Relaxed structures from a DFT study of one Ar atom in amorphous TiO2

They can include metastable forms, forms that only their symmetry keeps from distorting, and reference structures, such as a clean host or a free molecule. Many lattices were held, and may come from another functional. Learned potentials proposed many of the starting structures, and made any amorphous part.

A cell of the film with one added Ar (1 Ar, 72 O and 36 Ti atoms), relaxed in r2SCAN+rVV10:
109
Lattice="10.6624 0.0997 0.0212 0.0999 10.5433 0.1123 0.0217 0.1179 11.0755" pbc="T T T"
O 6.577 1.886 0.143
Ti 7.063 3.617 0.207
O 7.499 5.674 0.295
O 0.25 9.08 0.361
O 3.103 9.211 0.505
Ti 9.118 6.455 0.586
Ti 5.005 8.789 0.818
O 9.682 1.147 1.041
O 10.289 5.109 0.986
Ti 9.824 2.93 1.087
Ti 9.302 9.934 1.287
O 5.682 3.974 1.524
Ti 1.388 4.978 1.642
Ti 1.602 8.604 1.58
O 9.057 7.909 1.731
Ar 3.688 1.988 1.756
Ti 4.739 5.609 1.779
O 1.494 6.849 1.79
O 0.859 3.041 1.924
O 8.154 3.498 1.884
O 5.872 9.836 1.945
O 4.41 7.486 2.212
O 3.307 4.936 2.659
O 0.276 9.208 2.877
O 2.676 9.33 3.013
Ti 6.645 3.432 3.14
O 8.541 10.014 3.075
O 6.91 1.637 3.35
O 6.103 5.589 3.346
O 0.787 4.796 3.52
O 9.058 6.129 3.507
O 9.707 2.123 3.598
Ti 9.376 8.139 3.598
Ti 6.083 10.544 3.607
O 1.659 1.216 3.744
Ti 0.67 2.834 3.834
O 4.358 0.592 3.939
Ti 3.773 8.095 3.939
O 4.878 3.26 4.164
Ti 8.739 0.794 4.426
O 5.326 8.78 4.383
Ti 1.328 10.015 4.357
O 7.767 7.925 4.454
O 7.597 3.983 4.623
Ti 3.747 4.524 4.603
Ti 7.443 6.017 4.572
Ti 10.365 5.629 4.873
O 3.783 6.474 4.911
O 10.605 7.519 4.942
Ti 3.405 1.617 5.036
O 2.421 3.31 5.032
O 10.252 10.332 5.135
O 7.11 10.378 5.218
O 2.263 8.576 5.259
O 10.468 3.674 5.507
Ti 6.679 8.688 5.941
O 2.166 0.506 5.952
O 8.788 5.573 6
O 6.284 6.757 6.034
O 1.208 5.588 6.096
O 8.479 1.638 6.167
Ti 8.429 3.614 6.324
O 4.639 1.599 6.38
O 4.474 4.644 6.516
Ti 1.361 7.48 6.552
Ti 4.574 6.423 6.756
O 8.289 8.872 6.933
O 5.201 9.1 6.942
Ti 0.889 4.049 7.209
O 6.978 3.74 7.281
O 2.851 6.913 7.489
Ti 5.065 0.292 7.561
O 1.22 9.123 7.647
Ti 8.622 0.19 7.665
Ti 1.47 0.371 7.673
O 10.569 7.222 7.775
O 10.352 1.091 7.859
O 1.712 2.546 7.927
O 9.767 3.814 7.887
Ti 5.369 3.559 8.265
Ti 8.943 7.73 8.304
O 6.903 10.423 8.349
O 3.48 10.638 8.376
O 4.847 6.467 8.64
O 1.455 4.965 8.676
O 7.474 6.74 8.698
O 5.467 1.885 8.787
O 9.519 9.448 8.931
O 3.732 4.167 9.022
O 8.311 1.411 9.132
Ti 9.809 2.513 9.184
Ti 3.068 6.02 9.459
Ti 0.606 8.619 9.559
O 6.216 4.383 9.733
O 1.464 10.387 9.709
Ti 2.157 3.34 9.764
O 1.954 7.445 9.917
Ti 6.245 6.397 9.959
Ti 3.158 0.147 10.123
Ti 6.756 0.615 10.107
O 9.733 7.338 10.157
O 3.051 1.886 10.347
O 0.462 2.681 10.39
O 5.133 10.285 10.441
O 8.818 3.451 10.55
O 6.188 7.945 10.947
O 2.222 4.742 11.073
O 4.404 6.064 11.062
O 7.99 10.082 11.18

A cell of the film with one added Ar (1 Ar, 72 O and 36 Ti atoms), relaxed in r2SCAN+rVV10:
109
Lattice="10.6624 0.0997 0.0212 0.0999 10.5433 0.1123 0.0217 0.1179 11.0755" pbc="T T T"
O 2.222 4.578 0.058
O 4.391 5.959 0.114
O 8.022 9.902 0.144
Ti 6.971 3.579 0.181
O 7.495 5.615 0.338
O 0.298 9.068 0.343
O 3.226 9.036 0.442
Ti 9.111 6.433 0.588
Ti 5.086 8.787 0.947
O 9.672 1.163 1.031
O 10.281 5.103 1.005
Ti 9.749 2.963 1.131
Ar 1.94 0.853 1.242
Ti 9.407 9.932 1.309
O 5.588 3.843 1.545
Ti 1.676 8.579 1.545
Ti 1.396 4.955 1.705
O 9.092 7.888 1.729
O 1.518 6.835 1.792
O 8.067 3.459 1.894
Ti 4.723 5.539 1.936
O 0.785 3.087 1.979
O 5.89 9.879 2.117
O 4.494 7.46 2.309
O 3.277 4.918 2.759
O 0.298 9.184 2.857
O 2.683 9.3 3.006
O 8.65 10.014 3.061
O 4.107 1.044 3.241
Ti 6.592 3.415 3.166
O 6.103 5.484 3.346
O 6.887 1.625 3.434
O 9.067 6.112 3.53
Ti 5.662 0.169 3.618
O 9.646 2.151 3.589
O 0.787 4.821 3.574
Ti 9.368 8.128 3.571
O 1.593 1.285 3.827
Ti 0.584 2.872 3.892
Ti 3.732 8.08 3.968
O 4.818 3.273 4.341
O 7.685 7.906 4.333
Ti 8.645 0.779 4.371
Ti 1.251 10.008 4.384
O 5.147 8.99 4.49
Ti 7.44 5.97 4.609
O 7.58 3.957 4.659
Ti 3.373 1.677 4.756
Ti 3.76 4.592 4.906
Ti 10.352 5.655 4.911
O 3.834 6.524 4.966
O 10.549 7.548 4.971
O 10.231 10.355 5.141
O 2.403 3.339 5.21
O 2.177 8.596 5.231
O 7.15 10.326 5.171
O 10.433 3.694 5.527
O 4.783 0.836 5.643
O 2.188 0.523 5.93
Ti 6.764 8.642 5.85
O 8.781 5.585 6.019
O 6.323 6.714 5.968
O 1.207 5.614 6.125
O 8.468 1.638 6.176
Ti 8.46 3.606 6.346
Ti 1.297 7.515 6.546
O 4.501 4.791 6.653
O 8.289 8.873 6.924
Ti 4.617 6.9 6.96
O 5.246 8.747 7.015
Ti 0.98 4.032 7.216
Ti 5.073 0.289 7.355
O 7.073 3.836 7.37
O 2.864 7.101 7.366
Ti 8.676 0.226 7.621
Ti 1.55 0.385 7.623
O 1.17 9.152 7.624
O 10.553 7.224 7.821
O 10.391 1.086 7.869
O 9.838 3.776 7.901
O 5.115 2.071 8.002
O 1.812 2.486 7.96
Ti 5.333 3.807 8.106
Ti 8.928 7.744 8.338
O 3.584 10.528 8.32
O 6.827 10.506 8.274
O 1.483 4.897 8.676
O 7.409 6.812 8.741
O 4.78 6.538 8.789
O 9.504 9.451 8.936
O 8.332 1.374 9.104
O 3.746 4.238 9.134
Ti 9.836 2.509 9.216
Ti 0.634 8.609 9.523
Ti 2.24 3.231 9.732
O 6.193 4.436 9.75
O 1.586 10.34 9.687
Ti 3.108 5.935 9.783
O 1.925 7.394 9.896
Ti 6.255 6.414 10.049
Ti 6.858 0.475 10.102
O 3.316 1.871 10.247
O 9.71 7.331 10.168
Ti 3.374 10.631 10.205
O 0.516 2.669 10.393
O 5.226 10.253 10.491
O 8.795 3.416 10.573
O 6.529 1.976 11
O 6.266 7.925 11.105

A cell of the film with one added Ar (1 Ar, 72 O and 36 Ti atoms), relaxed in r2SCAN+rVV10:
109
Lattice="10.6624 0.0997 0.0212 0.0999 10.5433 0.1123 0.0217 0.1179 11.0755" pbc="T T T"
Ti 7.034 3.624 0.136
O 8.041 9.98 0.14
O 7.606 5.663 0.263
O 0.308 8.897 0.297
O 3.154 9.105 0.332
O 4.875 5.717 0.447
Ti 9.205 6.468 0.484
O 2.36 6.679 0.72
O 10.347 5.115 0.817
Ti 9.982 2.958 0.906
Ti 5.024 8.857 0.927
O 9.779 1.14 1.022
Ti 9.423 9.961 1.339
Ti 1.642 8.303 1.529
O 5.743 3.78 1.669
O 8.983 7.885 1.659
O 8.278 3.496 1.769
Ti 1.398 5.181 1.762
O 0.81 3.135 1.933
O 5.856 9.94 2.073
O 4.554 7.483 2.253
O 3.152 4.71 2.405
Ti 4.724 5.508 2.353
O 0.737 6.921 2.393
O 0.289 9.28 2.75
O 2.718 9.216 2.834
Ti 6.956 3.455 3.014
O 8.656 9.991 3.032
O 4.177 1.188 3.212
O 6.945 1.649 3.372
O 6.304 5.442 3.375
Ti 9.529 7.997 3.439
Ti 5.668 0.25 3.567
O 1.683 1.312 3.635
O 9.661 2.139 3.598
O 0.854 4.772 3.611
O 9.14 6.032 3.568
Ti 0.611 2.858 3.813
Ti 3.722 8.079 3.929
Ti 1.277 10.094 4.219
Ti 8.687 0.755 4.295
O 3.802 6.243 4.329
O 7.842 7.875 4.373
O 5.128 9.023 4.477
O 4.456 3.45 4.611
Ti 3.417 1.793 4.737
O 7.62 3.951 4.705
Ti 7.48 6 4.711
Ti 10.386 5.623 4.93
O 10.624 7.517 4.972
O 2.145 8.608 5.067
O 7.146 10.353 5.091
O 10.299 10.386 5.063
Ti 3.455 4.736 5.343
O 2.174 3.218 5.416
O 10.36 3.718 5.465
O 4.774 0.881 5.645
Ti 6.75 8.687 5.728
O 2.163 0.508 5.803
O 6.201 6.777 5.913
O 8.406 1.628 6.123
O 1.438 5.566 6.062
O 8.759 5.597 6.082
Ti 8.413 3.603 6.349
Ti 1.309 7.529 6.403
O 4.445 4.952 6.908
O 3.174 7.291 6.891
O 8.246 8.959 6.886
Ti 1.001 3.759 7.041
O 5.388 8.864 7.111
Ti 4.832 7.055 7.33
Ti 4.989 0.318 7.363
O 6.99 3.758 7.362
Ti 8.536 0.287 7.467
Ti 1.513 0.386 7.464
O 10.377 7.149 7.466
O 1.164 9.063 7.609
O 10.337 1.008 7.698
O 9.809 3.665 7.795
O 1.819 2.27 7.96
O 4.933 2.084 8.066
Ti 5.316 3.796 8.189
Ti 8.866 7.662 8.193
O 6.778 10.646 8.242
O 3.478 10.472 8.29
O 1.403 4.584 8.511
O 7.188 6.888 8.543
O 9.373 9.472 8.888
O 8.349 1.343 9.066
Ti 9.818 2.458 9.129
O 4.583 6.711 9.171
Ar 1.715 6.989 9.258
O 3.801 4.208 9.38
Ti 0.348 9.054 9.48
O 1.401 10.497 9.643
Ti 2.223 3.219 9.71
O 6.259 4.507 9.712
O 9.621 7.305 9.952
Ti 6.856 0.509 10.084
Ti 6.327 6.5 10.095
Ti 3.335 10.651 10.194
O 0.47 2.609 10.359
O 8.797 3.414 10.432
O 5.191 10.346 10.444
O 3.074 1.783 10.546
Ti 3.442 5.705 10.548
O 6.536 2.048 10.918
O 2.152 4.479 11.116
O 6.238 8.037 11.058

A cell of the film with one added Ar (1 Ar, 72 O and 36 Ti atoms), relaxed in r2SCAN+rVV10:
109
Lattice="10.6624 0.0997 0.0212 0.0999 10.5433 0.1123 0.0217 0.1179 11.0755" pbc="T T T"
O 2.18 4.31 0.081
Ti 6.999 3.676 0.165
O 7.576 5.661 0.226
O 0.38 8.915 0.321
O 4.818 5.755 0.414
O 2.255 6.74 0.437
O 3.223 9.141 0.355
Ti 9.187 6.486 0.459
O 10.412 5.281 0.892
Ti 5.079 8.869 0.911
Ti 9.979 2.879 0.978
O 9.71 1.101 1.122
Ti 9.471 9.893 1.325
O 5.724 3.793 1.608
Ti 1.76 8.342 1.555
O 9.112 7.836 1.706
O 8.253 3.507 1.78
Ti 1.475 5.196 1.784
O 0.785 3.162 1.952
O 5.916 9.903 2.087
O 4.443 7.517 2.214
Ti 4.714 5.57 2.32
O 3.177 4.693 2.386
O 1.406 6.924 2.623
O 0.306 9.209 2.76
O 2.738 9.354 2.871
Ti 6.907 3.418 2.991
O 8.644 9.933 3.014
O 4.169 1.165 3.25
O 6.926 1.624 3.34
O 6.285 5.487 3.304
Ti 9.47 8.079 3.541
Ti 5.652 0.209 3.567
O 1.668 1.305 3.612
O 9.658 2.095 3.584
O 0.835 4.78 3.64
O 9.126 6.081 3.561
Ti 0.609 2.851 3.829
Ti 3.646 8.068 3.937
Ti 1.289 10.097 4.202
Ti 8.682 0.721 4.28
O 3.81 6.215 4.314
O 7.815 7.906 4.414
O 5.063 8.999 4.5
O 4.416 3.429 4.63
O 7.58 3.975 4.616
Ti 7.443 6.016 4.679
Ti 3.391 1.762 4.768
Ti 10.321 5.609 4.922
O 10.629 7.468 4.965
O 2.094 8.576 5.049
O 10.253 10.312 5.037
O 7.1 10.349 5.058
Ti 3.409 4.721 5.327
O 2.102 3.177 5.351
O 10.311 3.657 5.433
O 4.766 0.927 5.736
O 2.153 0.44 5.765
Ti 6.743 8.722 5.792
O 6.187 6.8 5.911
O 8.696 5.563 6.017
O 8.378 1.605 6.092
Ti 8.278 3.564 6.302
O 1.339 5.431 6.276
Ti 1.293 7.571 6.444
O 3.161 7.275 6.806
O 4.403 4.971 6.86
O 8.235 9.066 6.914
Ti 0.868 3.669 6.978
O 6.817 3.758 7.245
O 5.408 8.879 7.16
Ti 4.809 7.053 7.29
Ti 5.069 0.351 7.422
O 10.246 7.208 7.401
Ti 8.693 0.411 7.524
Ti 1.611 0.491 7.494
O 10.486 1.179 7.602
O 9.583 3.717 7.643
O 1.252 9.005 7.625
O 2.09 2.282 7.84
O 6.795 0.173 8.168
O 4.972 2.067 8.228
Ti 5.223 3.802 8.199
Ti 8.845 7.785 8.228
O 3.557 10.456 8.303
O 7.212 6.904 8.556
O 0.812 4.079 8.767
O 9.559 9.57 8.851
Ar 1.524 6.545 9.012
O 8.519 1.44 9.104
O 4.567 6.733 9.127
Ti 9.858 2.77 9.199
O 3.566 4.29 9.191
Ti 0.465 8.991 9.499
O 1.489 10.464 9.614
O 6.156 4.481 9.707
Ti 2.192 3.151 9.786
O 9.654 7.396 9.965
Ti 6.968 0.533 10.078
Ti 6.291 6.502 10.063
Ti 3.417 10.654 10.195
O 0.473 2.402 10.501
O 8.875 3.589 10.48
Ti 3.372 5.751 10.5
O 5.282 10.372 10.465
O 3.128 1.767 10.596
O 6.699 2.055 10.965
O 6.273 8.021 11.055
O 8.143 10.023 11.153

A cell of the film (72 O and 36 Ti atoms), relaxed in r2SCAN+rVV10:
108
Lattice="10.6624 0.0997 0.0212 0.0999 10.5433 0.1123 0.0217 0.1179 11.0755" pbc="T T T"
O 8.023 9.907 0.134
Ti 7 3.568 0.169
O 7.505 5.632 0.33
O 0.298 9.117 0.379
O 3.157 9.234 0.541
Ti 9.13 6.433 0.587
Ti 5.056 8.828 0.937
O 10.275 5.088 1.016
O 9.693 1.15 1.052
Ti 9.819 2.944 1.097
Ti 9.384 9.934 1.333
O 5.602 3.86 1.521
Ti 1.639 8.603 1.602
Ti 1.414 4.967 1.692
O 9.099 7.885 1.734
Ti 4.701 5.555 1.831
O 1.5 6.851 1.813
O 0.862 3.044 1.936
O 8.088 3.447 1.875
O 5.952 9.841 2.096
O 4.435 7.482 2.278
O 3.271 4.942 2.711
O 0.286 9.177 2.891
O 2.663 9.339 3.049
Ti 6.618 3.419 3.121
O 8.64 10.006 3.083
O 4.169 1.006 3.19
O 6.108 5.508 3.315
O 6.912 1.624 3.431
O 0.761 4.784 3.546
O 9.069 6.109 3.529
Ti 5.717 0.148 3.587
O 9.68 2.146 3.595
Ti 9.38 8.11 3.59
O 1.643 1.236 3.719
Ti 0.634 2.845 3.859
Ti 3.726 8.082 3.959
O 4.811 3.262 4.282
Ti 8.668 0.79 4.382
O 7.698 7.901 4.368
Ti 1.276 10.022 4.415
O 5.154 8.977 4.468
O 7.574 3.955 4.642
Ti 7.434 5.957 4.571
Ti 3.404 1.661 4.681
Ti 3.758 4.574 4.867
Ti 10.37 5.63 4.914
O 3.815 6.531 5.001
O 10.573 7.519 4.971
O 2.408 3.299 5.122
O 7.147 10.319 5.186
O 10.236 10.359 5.16
O 2.195 8.575 5.282
O 10.473 3.667 5.539
O 4.759 0.845 5.655
O 2.152 0.542 5.905
Ti 6.765 8.646 5.866
O 8.794 5.56 6.004
O 6.322 6.691 5.98
O 1.252 5.577 6.109
O 8.458 1.632 6.175
Ti 8.458 3.621 6.334
O 4.482 4.733 6.611
Ti 1.329 7.472 6.586
Ti 4.636 6.888 6.897
O 8.28 8.87 6.944
O 5.19 8.718 6.997
Ti 0.973 4.004 7.232
Ti 5.045 0.319 7.376
O 7.071 3.841 7.351
O 2.842 6.949 7.547
Ti 8.663 0.219 7.601
Ti 1.548 0.398 7.618
O 10.531 7.196 7.744
O 1.241 9.13 7.68
O 10.386 1.078 7.838
O 9.841 3.782 7.908
O 5.14 2.074 8.048
O 1.792 2.499 8.022
Ti 5.326 3.822 8.112
O 6.801 10.484 8.265
Ti 8.946 7.739 8.36
O 3.556 10.619 8.359
O 1.492 4.941 8.681
O 4.841 6.444 8.703
O 7.423 6.837 8.772
O 9.537 9.454 8.926
O 8.322 1.358 9.084
Ti 9.837 2.49 9.2
O 3.738 4.171 9.151
Ti 3.041 6.011 9.493
Ti 0.647 8.685 9.577
O 6.212 4.426 9.744
O 1.546 10.417 9.72
Ti 2.241 3.278 9.868
O 1.941 7.459 9.957
Ti 6.845 0.47 10.095
Ti 6.242 6.402 10.062
Ti 3.224 0.162 10.167
O 9.755 7.341 10.17
O 0.472 2.682 10.414
O 5.192 10.284 10.489
O 3.126 1.872 10.628
O 8.796 3.397 10.553
O 6.535 1.968 10.999
O 2.199 4.748 11.104
O 4.4 6.068 11.114
O 6.206 7.938 11.092

A cell of the film (72 O and 36 Ti atoms), relaxed in r2SCAN+rVV10:
108
Lattice="10.6624 0.0997 0.0212 0.0999 10.5433 0.1123 0.0217 0.1179 11.0755" pbc="T T T"
O 2.203 4.59 0.056
O 4.381 5.935 0.105
O 8.013 9.91 0.13
Ti 6.995 3.577 0.174
O 7.497 5.631 0.329
O 0.297 9.069 0.343
O 3.168 9.172 0.497
Ti 9.125 6.419 0.587
Ti 5.062 8.825 0.94
O 9.708 1.133 1.034
O 10.287 5.083 1.022
Ti 9.819 2.924 1.112
Ti 9.395 9.913 1.301
O 5.606 3.855 1.54
Ti 1.642 8.587 1.569
Ti 1.398 4.952 1.721
O 9.09 7.875 1.725
O 1.524 6.834 1.801
O 0.861 3.041 1.943
O 8.089 3.451 1.88
Ti 4.727 5.547 1.929
O 5.94 9.857 2.097
O 4.453 7.481 2.282
O 3.283 4.921 2.752
O 0.291 9.164 2.862
O 2.676 9.356 2.988
Ti 6.637 3.418 3.13
O 8.649 10.005 3.057
O 4.169 1.036 3.205
O 6.116 5.499 3.335
O 6.913 1.627 3.428
O 9.074 6.108 3.537
Ti 5.706 0.159 3.592
O 9.68 2.147 3.567
O 0.775 4.79 3.558
Ti 9.372 8.108 3.577
O 1.659 1.266 3.708
Ti 0.624 2.847 3.869
Ti 3.72 8.098 3.957
O 4.818 3.274 4.335
O 7.693 7.903 4.345
Ti 1.283 10.044 4.349
Ti 8.671 0.776 4.364
O 5.148 8.991 4.476
Ti 7.437 5.969 4.608
Ti 3.409 1.682 4.704
O 7.588 3.961 4.653
Ti 3.755 4.586 4.897
Ti 10.354 5.622 4.923
O 3.839 6.528 4.945
O 10.558 7.529 4.976
O 10.247 10.369 5.123
O 2.403 3.318 5.167
O 2.182 8.614 5.21
O 7.159 10.322 5.168
O 10.452 3.674 5.527
O 4.769 0.842 5.657
O 2.15 0.568 5.896
Ti 6.756 8.646 5.855
O 8.788 5.576 6.026
O 6.319 6.711 5.969
O 1.207 5.603 6.132
O 8.466 1.633 6.168
Ti 8.458 3.603 6.339
Ti 1.286 7.529 6.526
O 4.468 4.774 6.659
Ti 4.606 6.889 6.946
O 8.289 8.87 6.923
O 5.229 8.746 7.014
Ti 0.986 4.038 7.258
O 2.859 7.113 7.339
Ti 5.05 0.289 7.368
O 7.064 3.825 7.353
Ti 8.66 0.225 7.61
Ti 1.54 0.408 7.601
O 1.184 9.16 7.615
O 10.566 7.238 7.825
O 10.378 1.089 7.853
O 9.844 3.789 7.91
O 1.798 2.481 8.041
O 5.129 2.062 8.05
Ti 5.325 3.804 8.12
Ti 8.932 7.75 8.343
O 6.817 10.496 8.267
O 3.55 10.597 8.33
O 1.516 4.921 8.691
O 7.395 6.845 8.75
O 4.763 6.479 8.771
O 9.509 9.451 8.933
O 8.319 1.375 9.09
Ti 9.831 2.501 9.206
O 3.749 4.142 9.198
Ti 0.645 8.614 9.51
O 6.211 4.439 9.74
O 1.549 10.351 9.687
Ti 2.24 3.204 9.843
Ti 3.092 5.917 9.766
O 1.965 7.414 9.898
Ti 6.242 6.411 10.047
Ti 6.838 0.48 10.092
O 9.726 7.321 10.168
Ti 3.32 10.649 10.245
O 0.47 2.686 10.426
O 5.196 10.273 10.474
O 3.108 1.81 10.621
O 8.795 3.4 10.57
O 6.522 1.981 10.994
O 6.205 7.931 11.094

A cell of the film with one added Ar (1 Ar, 72 O and 36 Ti atoms), relaxed in r2SCAN+rVV10:
109
Lattice="10.7919 -0.0655 -0.2693 -0.0672 10.9667 -0.2822 -0.2748 -0.2858 10.7165" pbc="T T T"
O 9.645 9.485 -0.26
O 10.643 1.451 -0.208
O 7.015 10.307 -0.101
O 8.324 5.311 0.024
O 1.146 6.523 0.037
Ti 3.164 10.057 -0.01
Ti 7.209 3.343 0.138
O 1.521 10.655 0.075
Ti 6.551 6.593 0.198
O 2.636 2.602 0.252
Ti 4.155 3.614 0.422
O 5.932 4.831 0.444
Ti 10.627 10.758 0.529
O 4.229 0.576 0.737
Ti 0.969 2.864 0.844
O 6.748 1.624 0.929
O 5.465 7.781 0.999
O 3.197 6.57 1.33
O 10.28 6.073 1.465
O 9.179 0.666 1.709
O 3.249 9.326 1.69
O 8.14 3.482 1.766
O 7.655 6.895 1.843
Ti 7.408 -0.014 2.005
O 1.718 4.374 1.963
Ti 8.725 5.304 2.047
Ti 1.505 6.29 2.019
O 4.547 3.558 2.239
Ti 4.941 8.642 2.519
O 0.424 10.138 2.482
O 5.819 10.16 2.457
O 0.473 2.298 2.563
Ti 9.169 2.198 2.946
O 8.311 9.55 2.892
O 9.923 4.046 3.129
O 1.462 7.781 3.088
O 7.415 1.357 3.291
Ti 2.197 9.591 3.325
Ti 7.855 7.71 3.636
Ti 1.142 3.835 3.683
Ti 10.019 9.888 3.697
O 8.384 5.828 3.901
O 5.928 7.611 3.853
O 9.853 7.992 3.915
Ti 4.521 3.82 3.98
O 1.039 5.653 3.99
O 10.048 0.87 4.107
O 3.938 5.631 4.125
O 3.711 8.648 4.063
O 2.897 0.279 4.152
O 2.729 3.141 4.484
O 4.986 2.022 4.671
O 8.612 2.733 4.808
O 1.033 9.453 4.848
O 6.135 4.298 4.866
Ti 0.706 7.377 4.917
Ti 9.472 4.62 4.976
Ti 6.808 1.703 5.052
Ti 4.235 7.081 5.076
Ti 3.131 1.461 5.427
O 7.84 8.274 5.445
O 0.255 3.491 5.479
Ti 10.396 1.774 5.713
O 10.32 6.173 5.726
O 2.442 7.179 5.722
O 9.706 10.276 5.704
O 7.073 0.096 5.807
O 1.348 1.081 6.238
Ti 8.021 9.756 6.446
O 8.478 4.685 6.488
Ti 6.598 4.612 6.601
O 6.637 2.605 6.743
O 4.902 5.873 6.663
O 4.192 0.781 6.812
O 4.369 8.229 6.934
Ti 0.763 10.284 6.886
Ti 9.086 6.723 7.122
O 0.617 8.281 7.085
O 9.49 2.01 7.242
O 7.176 6.426 7.241
O 3.745 3.267 7.271
O 2.58 9.854 7.369
Ti 2.334 7.931 7.542
Ti 4.569 10.129 7.526
O 6.418 9.167 7.73
O 8.874 8.435 7.773
Ti 5.248 2.291 7.914
Ti 5.786 7.356 7.987
Ti 3.969 4.913 8.095
O 2.525 6.123 8.141
Ar 1.08 3.547 8.222
O 5.789 4.168 8.328
O 0.148 0.108 8.52
O 5.782 0.59 8.547
O 8.32 -0.191 8.564
O 9.764 5.992 8.558
Ti 9.35 1.236 8.864
O 4.847 6.461 9.307
O 4.33 9.813 9.285
Ti 7.911 9.137 9.358
O 7.986 2.399 9.582
O 7.101 7.475 9.615
O 2.499 8.156 9.584
O 3.27 4.58 9.932
O 5.015 2.37 9.974
Ti 2.627 6.42 10.235
O 10.452 3.701 10.332
Ti 9.877 5.354 10.262
Ti 5.42 0.395 10.422

A cell of the film with one added Ar (1 Ar, 72 O and 36 Ti atoms), relaxed in r2SCAN+rVV10:
109
Lattice="10.7919 -0.0655 -0.2693 -0.0672 10.9667 -0.2822 -0.2748 -0.2858 10.7165" pbc="T T T"
Ti 10.362 5.827 -0.356
O 9.634 9.551 -0.319
O 10.638 1.54 -0.216
Ti 3.371 6.898 -0.152
O 7.008 10.349 -0.147
O -0.026 4.185 -0.031
O 8.429 5.492 0.041
Ti 3.137 10.132 -0.018
O 1.493 10.725 0.038
Ti 7.199 3.343 0.133
O 1.372 6.596 0.227
Ti 6.64 6.614 0.15
O 2.624 2.671 0.257
Ti 4.134 3.661 0.442
O 6.013 4.881 0.4
Ti 10.602 10.819 0.512
O 5.193 7.685 0.726
O 4.228 0.623 0.767
O 6.745 1.658 0.9
Ti 0.951 2.934 0.871
O 10.292 6.213 1.556
O 9.142 0.719 1.669
O 8.126 3.551 1.744
O 3.31 6.662 1.717
O 3.178 9.342 1.655
O 7.535 7.013 1.801
Ti 7.387 -0.037 2.007
O 1.735 4.412 2.034
Ti 8.719 5.403 2.005
Ti 1.552 6.341 2.139
O 4.563 3.637 2.232
O 5.856 9.902 2.326
Ti 4.852 8.448 2.442
O 0.403 10.196 2.459
O 0.405 2.358 2.573
O 8.344 9.605 2.821
Ti 9.121 2.254 2.905
O 9.879 4.124 3.115
O 1.373 7.854 3.175
O 7.348 1.343 3.262
Ti 2.193 9.624 3.314
Ti 7.826 7.807 3.639
Ti 1.097 3.893 3.72
Ti 10.022 9.957 3.693
O 5.783 7.466 3.78
O 8.345 5.93 3.872
Ti 4.48 3.852 3.99
O 9.761 8.078 4.018
O 3.684 8.669 4.016
O 2.864 0.312 4.144
O 9.979 0.919 4.096
O 0.991 5.697 4.069
O 3.817 5.603 4.23
O 2.674 3.157 4.497
O 4.927 2.062 4.658
O 8.538 2.809 4.751
O 6.099 4.312 4.852
O 0.987 9.541 4.861
Ti 6.765 1.817 5.015
Ti 9.422 4.692 4.958
Ti 0.668 7.457 4.982
Ti 4.219 7.094 5.072
O 7.564 8.489 5.312
Ti 3.078 1.491 5.424
O 0.181 3.537 5.493
Ti 10.347 1.81 5.704
O 2.403 7.289 5.721
O 9.654 10.342 5.709
O 7.04 0.226 5.802
O 10.271 6.22 5.757
O 1.294 1.126 6.235
Ti 7.952 9.878 6.41
O 8.468 4.714 6.511
Ti 6.575 4.659 6.603
O 4.898 5.929 6.647
O 6.594 2.66 6.732
O 4.137 0.823 6.804
O 4.334 8.286 6.92
Ti 0.731 10.319 6.892
O 0.588 8.319 7.098
O 9.442 2.062 7.227
O 7.175 6.5 7.156
Ti 9.104 6.727 7.19
O 3.706 3.328 7.329
O 2.53 9.897 7.413
Ti 4.523 10.193 7.517
Ti 2.312 7.949 7.57
O 8.814 8.477 7.666
O 6.376 9.24 7.71
Ti 5.213 2.377 7.921
Ti 5.787 7.419 7.92
O 2.5 6.14 8.043
Ti 3.908 5.018 8.112
Ar 1.041 3.592 8.268
O 5.795 4.233 8.313
O 8.286 -0.133 8.54
O 0.109 0.159 8.52
O 5.739 0.655 8.535
O 9.848 6.124 8.65
Ti 9.342 1.286 8.849
O 4.818 6.493 9.22
Ti 7.891 9.204 9.311
O 4.296 9.889 9.282
O 7.081 7.52 9.539
O 8.009 2.466 9.576
O 2.58 8.146 9.651
O 4.991 2.43 9.977
O 3.289 4.755 10.075
Ti 5.395 0.442 10.407
